Relaxed structures from a DFT study of interstitial C near the interface of SiO2 on the polar faces of 4H-SiC

They can include metastable forms and reference structures, such as a clean host or a free molecule. Learned potentials proposed many of the starting structures, and made any amorphous part.

A periodic cell (C92H8O63Si120), relaxed in r2SCAN:
283
Lattice="11.0972 0 0 -0.4268 11.089 0 -0.8096 0.6209 25.9901" pbc="T T T"
C 4.061 4.619 0.486
C 4.93 1.62 0.632
C 3.17 7.61 0.611
C 10.85 0.096 0.747
C 7.961 1.024 0.716
C 1.884 2.366 0.741
C 0.969 5.285 0.703
C 6.158 6.847 0.68
C 8.277 9.011 0.684
C 2.317 10.544 0.742
C 10.013 3.035 0.766
C 7.036 3.87 0.75
C 9.182 6.05 0.796
C 0.183 8.274 0.788
C 5.303 9.801 0.766
Si 2.748 5.835 1.143
Si 3.623 2.883 1.217
Si 7.034 10.307 1.249
Si 6.597 2.158 1.328
Si 5.743 5.109 1.265
Si 7.854 7.304 1.333
Si 4.877 8.069 1.314
Si 1.896 8.803 1.328
Si 4.033 11.027 1.347
Si 1.458 0.646 1.362
Si 0.604 3.563 1.365
Si 8.737 4.301 1.372
Si -0.226 6.569 1.417
Si 9.982 9.484 1.362
Si 9.632 1.349 1.478
C 3.617 2.881 3.146
C 2.739 5.821 3.09
C 1.467 0.653 3.243
C 6.596 2.133 3.216
C 0.614 3.593 3.244
C 8.734 4.341 3.246
C 5.734 5.085 3.161
C 7.877 7.303 3.215
C 4.878 8.05 3.201
C 1.905 8.79 3.219
C 9.999 9.507 3.244
C 7.035 10.299 3.17
C 4.035 11.02 3.228
C 9.601 1.373 3.315
C -0.223 6.556 3.271
Si 6.173 0.414 3.844
Si 3.182 1.163 3.843
Si 5.309 3.365 3.821
Si 2.334 4.108 3.804
Si 7.436 5.579 3.835
Si 4.439 6.298 3.769
Si 1.496 7.054 3.835
Si 6.6 8.56 3.808
Si 0.209 1.88 3.906
Si 8.298 2.618 3.876
Si 10.443 4.829 3.877
Si 9.583 7.79 3.874
Si 3.606 9.292 3.853
Si 0.617 10.013 3.867
Si 8.726 10.737 3.885
C 4.434 6.269 5.649
C 6.174 0.408 5.741
C 3.183 1.157 5.747
C 5.31 3.353 5.723
C 2.33 4.106 5.715
C 7.437 5.585 5.732
C 1.49 7.057 5.731
C 6.6 8.56 5.71
C 0.2 1.882 5.781
C 8.297 2.623 5.76
C 10.439 4.838 5.758
C 9.585 7.797 5.758
C 3.621 9.28 5.761
C 0.621 10.019 5.76
C 8.721 10.746 5.77
Si 4.897 7.973 6.229
Si 5.724 5.079 6.334
Si 7.867 7.32 6.349
Si 1.482 0.654 6.4
Si 9.582 1.389 6.378
Si 6.588 2.128 6.371
Si 3.604 2.885 6.373
Si 0.632 3.614 6.375
Si 8.726 4.354 6.365
Si 2.744 5.822 6.382
Si -0.218 6.568 6.366
Si 1.9 8.779 6.382
Si 10.009 9.524 6.393
Si 7.01 10.276 6.391
Si 4.047 11.025 6.382
C 4.801 7.62 8.031
C 8.727 4.362 8.246
C 5.724 5.048 8.223
C -0.227 6.577 8.244
C 7.865 7.345 8.23
C 1.486 0.663 8.293
C 9.599 1.409 8.252
C 6.591 2.129 8.262
C 3.59 2.923 8.274
C 0.622 3.612 8.254
C 2.678 5.804 8.283
C 1.861 8.795 8.255
C 9.995 9.541 8.281
C 7.065 10.343 8.29
C 4.016 11.151 8.276
Si 7 3.845 8.838
Si 9.162 6.12 8.828
Si 6.21 6.733 8.844
C 4.547 8.748 8.78
Si 7.923 0.964 8.921
Si 4.863 1.742 8.942
Si 1.899 2.402 8.922
Si 10.039 3.114 8.853
Si 3.996 4.633 8.913
Si 1.017 5.322 8.914
Si 3.127 7.55 8.921
Si 0.177 8.302 8.894
Si 8.289 9.064 8.919
Si 2.351 10.508 8.92
Si -0.656 11.27 8.91
Si 5.413 10.194 9.095
C 10.048 3.112 10.718
C 6.982 3.871 10.691
C 9.154 6.137 10.679
C 6.156 6.857 10.748
C 7.893 0.956 10.841
C 1.905 2.421 10.835
C 4.027 4.628 10.827
C 1.036 5.347 10.83
C 3.174 7.549 10.845
C 0.189 8.307 10.792
C 8.293 9.07 10.816
C 2.343 10.531 10.813
C -0.664 11.288 10.807
C 4.876 1.69 10.878
C 5.35 9.891 10.95
Si 8.73 4.372 11.113
Si 1.479 0.685 11.419
Si 5.758 5.117 11.387
Si -0.263 6.575 11.406
Si 7.873 7.32 11.39
Si 1.898 8.802 11.424
Si 10.019 9.557 11.411
Si 9.599 1.448 11.471
Si 6.607 2.192 11.467
Si 3.593 2.928 11.512
Si 0.599 3.633 11.469
Si 2.749 5.847 11.479
Si 4.891 8.095 11.452
Si 7.063 10.326 11.512
Si 4.011 11.051 11.533
C 8.737 4.357 12.838
C 1.479 0.696 13.281
C 5.811 5.105 13.271
C -0.289 6.552 13.31
C 7.894 7.291 13.291
C 1.878 8.812 13.304
C 10.02 9.577 13.285
C 6.619 2.199 13.4
C 0.563 3.642 13.426
C 2.777 5.871 13.386
C 4.921 8.079 13.409
C 7.041 10.31 13.384
C 4.012 11.013 13.442
C 9.587 1.473 13.452
C 3.578 2.943 13.478
Si 7.632 5.459 13.808
Si 8.355 2.901 13.901
Si 10.193 4.813 13.867
Si 4.551 6.321 13.933
Si 1.417 7.09 13.913
Si 9.594 7.832 13.861
Si 0.624 10.062 13.903
Si 6.17 0.453 13.994
Si 3.158 1.175 13.994
Si 0.227 1.893 14.012
Si 5.344 3.437 13.973
Si 6.664 8.547 13.985
Si 3.554 9.235 14.045
Si 8.746 10.8 13.973
Si 2.242 4.212 14.066
C 8.714 4.431 15.164
H 1.248 7.168 15.359
O 9.534 7.956 15.495
O 6.053 0.453 15.607
O 2.948 1.066 15.626
O 5.511 3.649 15.606
O 4.796 6.187 15.565
O 6.992 8.582 15.62
O 0.681 10.23 15.551
O 8.759 10.536 15.604
O 0.42 1.674 15.675
O 1.981 4.488 15.684
O 3.328 8.955 15.662
Si 1.526 0.565 16.246
H 8.692 4.474 16.25
Si 8.492 9.021 16.156
Si 5.184 4.936 16.535
H 10.392 1.759 17.105
Si 2.394 5.146 17.115
O 2.439 6.763 17.108
Si 3.079 8.257 17.122
Si 6.221 0.76 17.168
O 7.443 1.802 17.326
O 3.878 4.587 17.422
O 6.273 5.297 17.669
O 8.758 8.966 17.724
O 1.642 0.429 17.846
O 4.881 1.459 17.769
O 4.544 8.188 17.79
O 6.087 10.416 17.881
O 10.009 1.537 17.967
O 2.095 9.12 18.076
O 1.495 4.595 18.343
Si 8.601 2.164 18.395
O 8.721 3.785 18.529
Si 5.577 9.076 18.645
O 8.947 6.49 18.71
Si 8.386 7.994 18.956
Si 1.473 10.334 18.952
O 6.774 8.074 19.06
Si 4.55 2.225 19.163
O 2.986 2.608 19.285
Si 5.878 5.051 19.265
O 5.483 3.495 19.425
Si 8.698 5.086 19.496
Si 1.876 3.709 19.661
H 4.828 5.947 19.738
O 0.057 10.015 19.652
O 8.148 1.458 19.782
O 4.839 9.565 19.982
O 7.223 5.241 20.148
O 0.52 3.004 20.201
O 2.494 10.679 20.185
O 4.957 1.175 20.316
O 9.039 8.593 20.294
O 9.797 4.88 20.655
Si 4.049 10.772 20.682
Si 10.087 9.699 20.824
O 2.433 4.654 20.885
Si 8.664 1.172 21.281
Si -0.522 3.61 21.3
O 9.254 10.997 21.313
O 9.513 2.484 21.729
O 1.047 6.704 21.747
O -0.231 9.034 22.081
O 7.348 0.929 22.213
Si 1.647 5.255 22.176
O 4.516 10.661 22.23
O 0.406 4.225 22.501
Si 0.187 7.639 22.753
Si 5.622 11.517 23.069
O 9.957 6.794 23.189
O 2.529 5.522 23.506
O 5.223 1.566 23.832
O 1.134 7.909 24.045
O 8.829 4.447 24.081
O 4.091 3.689 24.202
O 9.773 2.02 24.304
O 5.083 5.974 24.297
O 3.934 8.165 24.252
O 6.676 8.235 24.259
O 2.39 10.103 24.319
O 8.708 10.363 24.317
O 6.16 10.642 24.303
O 0 11.22 24.32
O 2.618 1.568 24.352
Si 9.584 5.866 24.453
Si 3.678 5.167 24.594
Si 4.068 2.195 24.739
Si 5.322 7.499 24.802
Si 2.441 8.548 24.753
Si 7.317 9.657 24.822
Si 1.499 11.303 24.89
Si 9.633 11.612 24.873
Si 8.801 3.109 25.029
O 7.451 2.123 25.308
O -0.1 5.648 25.265
O 8.542 6.75 25.337
H 0.993 2.999 25.636
H 6.265 4.472 25.646
H -0.645 8.85 25.683
H 4.458 10.433 25.664

A periodic cell (C92H8O63Si120, charge +2), relaxed in r2SCAN:
283
Lattice="11.0972 0 0 -0.4268 11.089 0 -0.8096 0.6209 25.9901" pbc="T T T"
C 4.054 4.635 0.479
C 4.918 1.631 0.622
C 3.162 7.619 0.6
C 10.834 0.104 0.734
C 7.949 1.035 0.71
C 1.874 2.38 0.728
C 0.961 5.297 0.703
C 6.154 6.855 0.67
C 8.266 9.018 0.678
C 2.305 10.554 0.728
C 10.001 3.045 0.765
C 7.023 3.885 0.756
C 9.173 6.059 0.794
C 0.166 8.281 0.772
C 5.292 9.81 0.759
Si 2.745 5.848 1.135
Si 3.615 2.903 1.186
Si 7.026 10.314 1.229
Si 1.44 0.656 1.329
Si 6.584 2.171 1.311
Si 5.729 5.126 1.262
Si 7.845 7.314 1.323
Si 4.872 8.073 1.286
Si 1.879 8.809 1.293
Si 9.969 9.493 1.343
Si 4.02 11.039 1.318
Si 0.593 3.575 1.351
Si 8.728 4.31 1.364
Si -0.237 6.578 1.406
Si 9.621 1.359 1.464
C 3.61 2.907 3.124
C 2.742 5.839 3.107
C 1.443 0.665 3.22
C 6.584 2.15 3.211
C 0.61 3.606 3.242
C 8.725 4.351 3.247
C 5.721 5.107 3.177
C 7.866 7.313 3.217
C 4.878 8.056 3.179
C 1.882 8.793 3.192
C 9.988 9.515 3.238
C 7.027 10.304 3.167
C 4.018 11.03 3.224
C 9.587 1.383 3.309
C -0.234 6.565 3.268
Si 6.177 0.429 3.805
Si 3.148 1.201 3.766
Si 5.3 3.385 3.81
Si 2.33 4.125 3.795
Si 7.43 5.589 3.832
Si 4.441 6.332 3.797
Si 1.482 7.059 3.818
Si 6.585 8.564 3.805
Si 3.588 9.266 3.774
Si 0.605 10.021 3.839
Si 0.191 1.896 3.888
Si 8.288 2.629 3.864
Si 10.435 4.838 3.867
Si 9.572 7.798 3.864
Si 8.717 10.747 3.872
C 6.149 0.412 5.733
C 3.129 1.21 5.678
C 5.305 3.381 5.729
C 2.34 4.123 5.727
C 7.437 5.592 5.737
C 4.451 6.343 5.722
C 1.479 7.057 5.726
C 6.585 8.561 5.723
C 3.58 9.243 5.678
C 0.178 1.9 5.775
C 8.28 2.626 5.758
C 10.436 4.841 5.756
C 9.578 7.803 5.759
C 0.612 10.027 5.752
C 8.71 10.754 5.768
Si 3.962 11.006 6.018
Si 5.729 5.112 6.348
Si 4.89 8.062 6.348
Si 1.877 8.773 6.347
Si 1.443 0.672 6.363
Si 9.562 1.396 6.372
Si 6.571 2.146 6.359
Si 3.614 2.9 6.365
Si 0.635 3.627 6.37
Si 8.724 4.358 6.358
Si 2.758 5.843 6.369
Si -0.228 6.567 6.355
Si 7.863 7.321 6.352
Si 9.999 9.526 6.381
Si 7.008 10.265 6.377
C 3.576 10.892 7.855
C 8.749 4.365 8.244
C 5.731 5.115 8.245
C -0.215 6.567 8.24
C 7.868 7.332 8.24
C 1.429 0.696 8.274
C 9.571 1.405 8.255
C 6.625 2.163 8.261
C 3.629 2.879 8.295
C 0.657 3.628 8.258
C 2.764 5.851 8.278
C 4.893 8.085 8.273
C 1.879 8.748 8.259
C 10.027 9.535 8.277
C 7.072 10.282 8.289
C 4.502 11.168 8.672
Si 9.168 6.112 8.838
Si 7.899 0.934 8.945
Si 1.913 2.412 8.949
Si 10.052 3.115 8.862
Si 7.032 3.901 8.852
Si 4.033 4.634 8.932
Si 1.057 5.347 8.921
Si 6.178 6.82 8.903
Si 3.195 7.564 8.941
Si 0.171 8.267 8.912
Si 8.342 9.029 8.918
Si 2.073 10.447 8.946
Si -0.704 11.276 8.921
Si 4.995 1.907 9.103
Si 5.53 9.641 9.072
C 10.061 3.1 10.724
C 6.999 3.857 10.705
C 9.172 6.125 10.688
C 1.921 2.418 10.849
C 4.045 4.62 10.842
C 1.06 5.349 10.831
C 6.176 6.832 10.802
C 3.206 7.575 10.841
C 0.204 8.298 10.799
C 8.313 9.048 10.813
C 2.337 10.53 10.786
C -0.661 11.28 10.81
C 7.887 0.929 10.854
C 5.349 9.761 10.91
C 4.902 1.698 10.958
Si 8.749 4.363 11.135
Si 1.475 0.692 11.437
Si 5.782 5.097 11.425
Si -0.249 6.563 11.425
Si 7.895 7.3 11.421
Si 1.905 8.793 11.447
Si 10.029 9.547 11.427
Si 9.602 1.437 11.49
Si 6.648 2.187 11.525
Si 0.609 3.632 11.484
Si 2.767 5.85 11.486
Si 4.911 8.035 11.53
Si 7.064 10.287 11.506
Si 4.037 11.006 11.51
Si 3.593 2.934 11.568
C 8.749 4.342 12.857
C 1.49 0.682 13.282
C 5.825 5.084 13.3
C -0.275 6.541 13.32
C 7.911 7.276 13.311
C 1.888 8.806 13.31
C 10.029 9.565 13.289
C 6.64 2.185 13.435
C 0.575 3.633 13.428
C 2.791 5.866 13.386
C 4.93 8.052 13.449
C 7.04 10.286 13.374
C 4.028 10.985 13.413
C 9.6 1.459 13.459
C 3.588 2.934 13.506
Si 7.648 5.443 13.837
Si 8.376 2.889 13.935
Si 10.207 4.802 13.885
Si 1.429 7.081 13.928
Si 9.607 7.822 13.884
Si 0.628 10.052 13.916
Si 6.18 0.431 14.007
Si 3.172 1.152 13.996
Si 0.242 1.883 14.024
Si 5.36 3.422 14.014
Si 4.561 6.297 13.971
Si 6.677 8.527 14.011
Si 8.75 10.784 13.978
Si 2.247 4.208 14.086
Si 3.563 9.217 14.071
C 8.738 4.421 15.185
H 1.265 7.169 15.372
O 9.552 7.956 15.509
O 6.034 0.423 15.61
O 2.971 1.019 15.619
O 5.524 3.634 15.636
O 4.798 6.162 15.59
O 7.006 8.567 15.633
O 0.678 10.223 15.554
O 8.756 10.524 15.601
O 0.454 1.672 15.673
O 1.974 4.497 15.687
O 3.321 8.942 15.674
Si 8.503 9.014 16.18
Si 1.542 0.55 16.261
H 8.72 4.465 16.271
Si 5.183 4.917 16.575
H 10.422 1.798 17.144
Si 2.384 5.136 17.137
O 2.434 6.752 17.113
Si 3.077 8.245 17.147
Si 6.222 0.743 17.179
O 7.458 1.775 17.304
O 3.864 4.563 17.431
O 6.267 5.29 17.699
O 8.766 8.963 17.741
O 4.89 1.457 17.773
O 4.547 8.172 17.794
O 6.085 10.397 17.882
O 1.228 11.512 17.854
O 10.015 1.531 17.978
O 2.089 9.114 18.083
O 1.481 4.571 18.349
Si 8.598 2.155 18.393
O 8.71 3.778 18.513
O 8.945 6.48 18.704
Si 5.577 9.06 18.657
Si 8.389 7.981 18.971
Si 1.47 10.326 18.968
O 6.777 8.061 19.065
Si 4.555 2.213 19.176
O 2.99 2.595 19.289
Si 5.885 5.039 19.303
O 5.487 3.482 19.441
Si 8.705 5.074 19.491
O 0.046 10.015 19.648
Si 1.875 3.688 19.671
O 8.133 1.452 19.775
H 4.833 5.932 19.776
O 4.833 9.547 19.989
O 0.527 2.973 20.216
O 7.24 5.226 20.167
O 2.488 10.665 20.199
O 4.96 1.155 20.319
O 9.042 8.578 20.308
O 9.818 4.865 20.634
Si 4.044 10.755 20.69
Si 10.081 9.699 20.825
O 2.427 4.648 20.885
Si 8.653 1.169 21.274
Si -0.522 3.595 21.299
O 9.243 10.994 21.31
O 9.5 2.482 21.727
O 1.038 6.705 21.74
O -0.228 9.047 22.084
O 7.342 0.924 22.214
Si 1.635 5.254 22.168
O 4.511 10.647 22.239
O 0.398 4.223 22.504
Si 0.182 7.644 22.741
Si 5.615 11.516 23.062
O 9.95 6.805 23.187
O 2.518 5.53 23.501
O 5.216 1.569 23.823
O 1.125 7.909 24.042
O 8.814 4.463 24.085
O 4.09 3.7 24.203
O 3.931 8.173 24.248
O 2.607 1.582 24.343
O 9.758 2.033 24.3
O 5.083 5.979 24.291
O 6.676 8.24 24.251
O 2.385 10.11 24.312
O 8.701 10.366 24.31
O 6.149 10.654 24.315
O -0.012 11.23 24.31
Si 9.578 5.879 24.446
Si 3.672 5.18 24.575
Si 4.061 2.203 24.718
Si 2.434 8.552 24.732
Si 5.32 7.505 24.784
Si 7.309 9.663 24.808
Si 1.49 11.312 24.865
Si 9.619 11.621 24.852
Si 8.787 3.122 25.018
O 7.436 2.138 25.308
O -0.109 5.654 25.269
O 8.54 6.765 25.34
H 0.978 3.018 25.622
H 6.247 4.498 25.65
H -0.673 8.85 25.667
H 4.45 10.446 25.655

A periodic cell (C92H8O63Si120, net moment 2 μB), relaxed in r2SCAN:
283
Lattice="11.0972 0 0 -0.4268 11.089 0 -0.8096 0.6209 25.9901" pbc="T T T"
C 4.049 4.635 0.478
C 4.915 1.629 0.617
C 3.156 7.617 0.6
C 10.825 0.102 0.731
C 7.941 1.034 0.716
C 1.867 2.378 0.725
C 0.955 5.296 0.708
C 6.149 6.852 0.671
C 8.258 9.018 0.681
C 2.297 10.552 0.722
C 9.996 3.044 0.766
C 7.016 3.882 0.76
C 9.165 6.057 0.798
C 0.156 8.278 0.768
C 5.287 9.808 0.754
Si 2.74 5.848 1.147
Si 3.61 2.9 1.195
Si 7.015 10.313 1.248
Si 1.433 0.654 1.335
Si 6.576 2.168 1.326
Si 5.724 5.124 1.276
Si 7.838 7.313 1.335
Si 4.868 8.072 1.296
Si 1.869 8.808 1.299
Si 4.015 11.036 1.326
Si 0.59 3.573 1.361
Si 8.72 4.309 1.376
Si -0.244 6.577 1.414
Si 9.963 9.491 1.354
Si 9.613 1.357 1.473
C 3.605 2.907 3.115
C 2.737 5.838 3.107
C 1.432 0.662 3.209
C 6.574 2.145 3.216
C 0.605 3.604 3.242
C 8.718 4.348 3.25
C 5.715 5.105 3.181
C 7.859 7.313 3.22
C 4.873 8.055 3.173
C 1.871 8.791 3.181
C 9.979 9.515 3.239
C 7.016 10.305 3.172
C 4.009 11.028 3.208
C 9.579 1.382 3.31
C -0.242 6.563 3.268
Si 6.156 0.424 3.835
Si 3.14 1.197 3.775
Si 5.292 3.381 3.823
Si 2.328 4.121 3.804
Si 7.424 5.588 3.845
Si 4.436 6.336 3.809
Si 1.477 7.061 3.826
Si 6.575 8.565 3.82
Si 3.579 9.267 3.784
Si 0.601 10.021 3.848
Si 0.186 1.892 3.896
Si 8.278 2.625 3.878
Si 10.429 4.836 3.876
Si 9.566 7.798 3.874
Si 8.708 10.746 3.885
C 3.116 1.211 5.643
C 3.57 9.239 5.646
C 6.134 0.408 5.746
C 5.299 3.379 5.732
C 2.338 4.12 5.727
C 7.433 5.592 5.74
C 4.448 6.345 5.724
C 1.473 7.054 5.724
C 6.579 8.563 5.727
C 0.17 1.9 5.772
C 8.272 2.626 5.761
C 10.431 4.84 5.757
C 9.573 7.803 5.761
C 0.608 10.026 5.751
C 8.705 10.753 5.771
Si 3.931 10.999 6.128
Si 1.448 0.677 6.373
Si 9.556 1.396 6.382
Si 6.561 2.138 6.384
Si 3.608 2.876 6.374
Si 0.633 3.624 6.373
Si 8.719 4.356 6.368
Si 5.721 5.11 6.359
Si 2.756 5.841 6.374
Si -0.231 6.566 6.363
Si 7.855 7.325 6.363
Si 4.873 8.081 6.36
Si 1.885 8.774 6.358
Si 10 9.529 6.391
Si 6.996 10.271 6.402
C 3.541 10.897 7.852
C 8.752 4.373 8.249
C 5.731 5.121 8.25
C -0.223 6.562 8.243
C 7.867 7.331 8.245
C 1.386 0.697 8.276
C 9.557 1.407 8.26
C 6.634 2.193 8.27
C 3.634 2.863 8.299
C 0.657 3.628 8.257
C 2.768 5.848 8.279
C 4.894 8.102 8.279
C 1.854 8.726 8.262
C 10.031 9.527 8.28
C 7.099 10.269 8.299
Si 9.168 6.112 8.836
C 4.509 11.162 8.791
Si 7.88 0.933 8.936
Si 1.917 2.393 8.936
Si 10.05 3.113 8.857
Si 7.034 3.9 8.851
Si 4.035 4.615 8.925
Si 1.06 5.347 8.912
Si 6.167 6.836 8.9
Si 3.195 7.579 8.929
Si 0.18 8.264 8.903
Si 8.346 9.036 8.914
Si 2.128 10.466 8.87
Si 10.388 11.279 8.912
Si 5.003 1.826 9.1
Si 5.501 9.712 9.077
C 10.067 3.101 10.723
C 7.013 3.866 10.71
C 9.181 6.126 10.69
C 1.93 2.418 10.847
C 4.051 4.626 10.841
C 1.067 5.35 10.827
C 6.185 6.829 10.805
C 3.217 7.58 10.839
C 0.212 8.297 10.798
C 8.329 9.046 10.817
C 2.341 10.532 10.761
C -0.659 11.28 10.809
C 7.887 0.929 10.858
C 5.387 9.738 10.947
C 4.92 1.735 10.991
Si 8.757 4.365 11.131
Si 1.491 0.682 11.415
Si 5.79 5.098 11.417
Si -0.239 6.568 11.414
Si 7.902 7.303 11.412
Si 1.918 8.81 11.423
Si 10.039 9.546 11.417
Si 4.059 11.012 11.449
Si 9.604 1.433 11.476
Si 6.648 2.195 11.524
Si 0.622 3.629 11.47
Si 2.778 5.858 11.472
Si 4.929 8.041 11.529
Si 7.072 10.278 11.508
Si 3.61 2.937 11.563
C 8.761 4.344 12.857
C 1.5 0.683 13.275
C 5.833 5.085 13.304
C -0.264 6.543 13.317
C 7.921 7.278 13.313
C 1.9 8.809 13.3
C 10.04 9.566 13.289
C 6.657 2.189 13.447
C 0.584 3.635 13.426
C 2.799 5.867 13.382
C 7.058 10.289 13.386
C 4.038 10.987 13.399
C 9.61 1.461 13.459
C 3.593 2.94 13.513
C 4.938 8.048 13.46
Si 7.659 5.445 13.831
Si 8.388 2.89 13.931
Si 10.22 4.805 13.878
Si 1.441 7.087 13.912
Si 9.619 7.823 13.875
Si 0.641 10.053 13.902
Si 6.186 0.431 13.993
Si 3.186 1.15 13.98
Si 0.252 1.882 14.009
Si 5.368 3.42 14.008
Si 4.567 6.299 13.965
Si 6.685 8.531 14.007
Si 8.762 10.788 13.975
Si 2.257 4.208 14.075
Si 3.575 9.227 14.051
C 8.753 4.426 15.183
H 1.279 7.173 15.358
O 9.566 7.953 15.508
O 0.689 10.218 15.55
O 6.037 0.418 15.607
O 2.982 1.02 15.613
O 5.528 3.629 15.64
O 4.789 6.158 15.595
O 7.018 8.568 15.639
O 8.776 10.527 15.607
O 0.458 1.669 15.671
O 1.984 4.499 15.687
O 3.327 8.952 15.669
Si 1.552 0.549 16.24
Si 8.518 9.014 16.167
H 8.738 4.473 16.269
Si 5.184 4.913 16.566
H 10.414 1.764 17.113
Si 2.394 5.139 17.126
O 2.443 6.754 17.123
Si 3.083 8.25 17.127
Si 6.22 0.748 17.163
O 7.453 1.782 17.308
O 3.871 4.564 17.443
O 6.268 5.287 17.698
O 8.776 8.962 17.735
O 4.89 1.463 17.769
O 4.549 8.18 17.792
O 1.232 11.51 17.842
O 6.085 10.411 17.892
O 10.018 1.534 17.966
O 2.096 9.11 18.082
O 1.489 4.579 18.346
Si 8.602 2.153 18.384
O 8.713 3.774 18.524
Si 5.579 9.067 18.649
O 8.944 6.478 18.708
Si 8.392 7.984 18.959
Si 1.475 10.327 18.953
O 6.78 8.068 19.061
Si 4.554 2.215 19.169
O 2.989 2.596 19.293
Si 5.881 5.04 19.294
O 5.483 3.485 19.45
Si 8.7 5.074 19.494
O 0.054 10.016 19.647
Si 1.877 3.696 19.664
O 8.144 1.447 19.77
H 4.834 5.936 19.774
O 4.838 9.546 19.989
O 0.526 2.983 20.207
O 7.234 5.228 20.166
O 2.493 10.666 20.189
O 4.961 1.156 20.311
O 9.046 8.577 20.299
O 9.81 4.868 20.642
Si 4.047 10.756 20.684
Si 10.087 9.695 20.82
O 2.427 4.65 20.884
Si 8.656 1.165 21.271
Si -0.521 3.597 21.297
O 9.246 10.99 21.305
O 9.505 2.478 21.72
O 1.029 6.698 21.739
O -0.23 9.038 22.079
O 7.341 0.925 22.204
Si 1.636 5.253 22.172
O 4.511 10.652 22.233
O 0.401 4.216 22.501
Si 0.177 7.637 22.747
Si 5.613 11.521 23.062
O 9.943 6.801 23.189
O 2.518 5.531 23.499
O 5.212 1.579 23.81
O 1.125 7.903 24.038
O 8.816 4.457 24.08
O 4.077 3.699 24.195
O 3.924 8.171 24.248
O 6.663 8.247 24.249
O 2.61 1.572 24.333
O 9.745 2.029 24.296
O 5.076 5.98 24.284
O 2.368 10.104 24.303
O 8.693 10.365 24.307
O 6.148 10.659 24.307
O -0.02 11.237 24.303
Si 9.569 5.876 24.454
Si 3.669 5.179 24.586
Si 4.058 2.203 24.723
Si 2.429 8.55 24.743
Si 5.313 7.504 24.794
Si 7.302 9.665 24.818
Si 1.482 11.31 24.87
Si 9.612 11.62 24.86
Si 8.78 3.119 25.027
O 7.427 2.138 25.308
O -0.114 5.663 25.268
O 8.521 6.754 25.338
H 0.971 3.019 25.62
H 6.241 4.494 25.656
H -0.691 8.848 25.663
H 4.451 10.441 25.651
